Relaxed structures: InP/ZnS0.375Te0.625 on InP(110)

Each layer is strained to the substrate's lattice, and an alloy is one quasirandom cell.

A superlattice of the two layers (In32P32S12Te20Zn32), relaxed in r2SCAN:
128
Lattice="8.3226 0 0 0 11.77 0 0 0 32.9926" pbc="T T T"
P 2.08 10.232 0.941
P 2.08 4.378 0.992
P 6.241 4.377 0.97
P 6.241 10.23 1.021
In 0.004 11.667 1.146
In 4.156 11.667 1.146
In 0.002 5.799 1.206
In 4.158 5.8 1.206
In 2.08 2.904 3.071
In 6.242 2.913 3.059
In 2.08 8.805 3.064
In 6.242 8.817 3.131
P 4.163 1.44 3.153
P 8.32 1.44 3.153
P 4.163 7.349 3.192
P 8.32 7.349 3.192
P 2.081 4.364 5.185
P 6.242 4.37 5.17
In 0.003 5.841 5.242
In 4.158 5.841 5.242
P 2.081 10.264 5.173
P 6.242 10.273 5.224
In 0.003 11.741 5.239
In 4.158 11.741 5.239
P 0.002 1.443 7.314
P 4.159 1.443 7.314
In 2.081 2.914 7.285
In 6.242 2.908 7.26
P 0.003 7.317 7.311
P 4.159 7.317 7.311
In 2.081 8.794 7.261
In 6.242 8.788 7.294
P 6.242 4.37 9.349
P 2.081 10.271 9.345
P 2.081 4.363 9.388
In 0.003 5.841 9.387
In 4.16 5.841 9.387
P 6.242 10.275 9.364
In 0.002 11.741 9.398
In 4.16 11.741 9.398
In 6.243 2.892 11.423
P 4.165 7.336 11.445
P 8.32 7.336 11.445
In 2.081 8.801 11.42
In 6.243 8.813 11.44
P 4.167 1.41 11.505
P 8.318 1.41 11.505
In 2.081 2.879 11.469
P 2.081 4.401 13.52
P 6.243 4.405 13.47
In 0.004 5.868 13.521
In 4.159 5.868 13.521
P 2.081 10.255 13.517
P 6.243 10.237 13.556
In 0.003 11.724 13.621
In 4.159 11.724 13.621
In 6.243 2.842 15.454
In 2.081 8.711 15.521
In 2.081 2.909 15.565
In 6.243 8.652 15.551
P 0.015 1.457 15.686
P 4.148 1.457 15.686
P 0.031 7.228 15.663
P 4.132 7.228 15.663
Zn 0.195 5.814 17.511
Zn 3.968 5.814 17.511
Zn 0.011 0.333 17.728
Zn 4.153 0.332 17.728
S 2.081 4.355 17.736
Te 6.243 10.466 17.728
Te 6.243 4.41 17.776
Te 2.082 10.465 17.784
S 0.051 1.602 19.744
S 4.112 1.602 19.744
Zn 2.082 2.964 19.748
Te 0.068 7.288 19.69
Te 4.094 7.288 19.69
Zn 6.242 8.743 19.691
Zn 6.243 2.814 19.887
Zn 2.081 8.95 19.92
Zn 0.155 0.075 21.568
Zn 4.007 0.075 21.568
S 2.081 4.365 21.693
S 6.243 4.365 21.686
Zn 0.008 5.61 21.687
Zn 4.155 5.61 21.687
S 2.081 10.443 21.718
Te 6.242 10.407 21.69
Zn 6.242 3.074 23.625
Zn 2.08 9.019 23.623
Te 0.043 1.586 23.731
Te 4.119 1.586 23.73
Te 0.054 7.309 23.722
Te 4.106 7.309 23.722
Zn 2.081 3.203 23.772
Zn 6.241 8.84 23.797
Zn 0.197 5.767 25.843
Zn 3.964 5.767 25.843
S 2.08 4.351 25.87
Te 6.242 4.394 25.89
Te 2.08 10.421 25.893
Te 6.242 10.434 25.889
Zn 0.012 0.253 26
Zn 4.149 0.253 26
S 0.049 1.625 27.915
S 4.111 1.624 27.915
Zn 2.08 2.971 27.881
Te 0.061 7.305 27.93
Te 4.099 7.305 27.93
Zn 6.241 8.768 27.892
Zn 6.241 2.848 28.04
Zn 2.08 8.965 28.086
Zn 0.15 0.081 29.711
Zn 4.009 0.081 29.711
S 2.08 4.35 29.85
S 6.241 4.342 29.902
Zn 0 5.593 29.899
Zn 4.159 5.594 29.899
Te 6.241 10.429 29.889
S 2.08 10.456 29.892
Te 0.023 1.592 31.866
Te 4.137 1.592 31.866
Te 0.027 7.38 31.866
Te 4.13 7.38 31.866
Zn 2.077 9.093 31.886
Zn 2.08 3.221 31.955
Zn 6.241 3.176 31.959
Zn 6.239 8.945 32.077
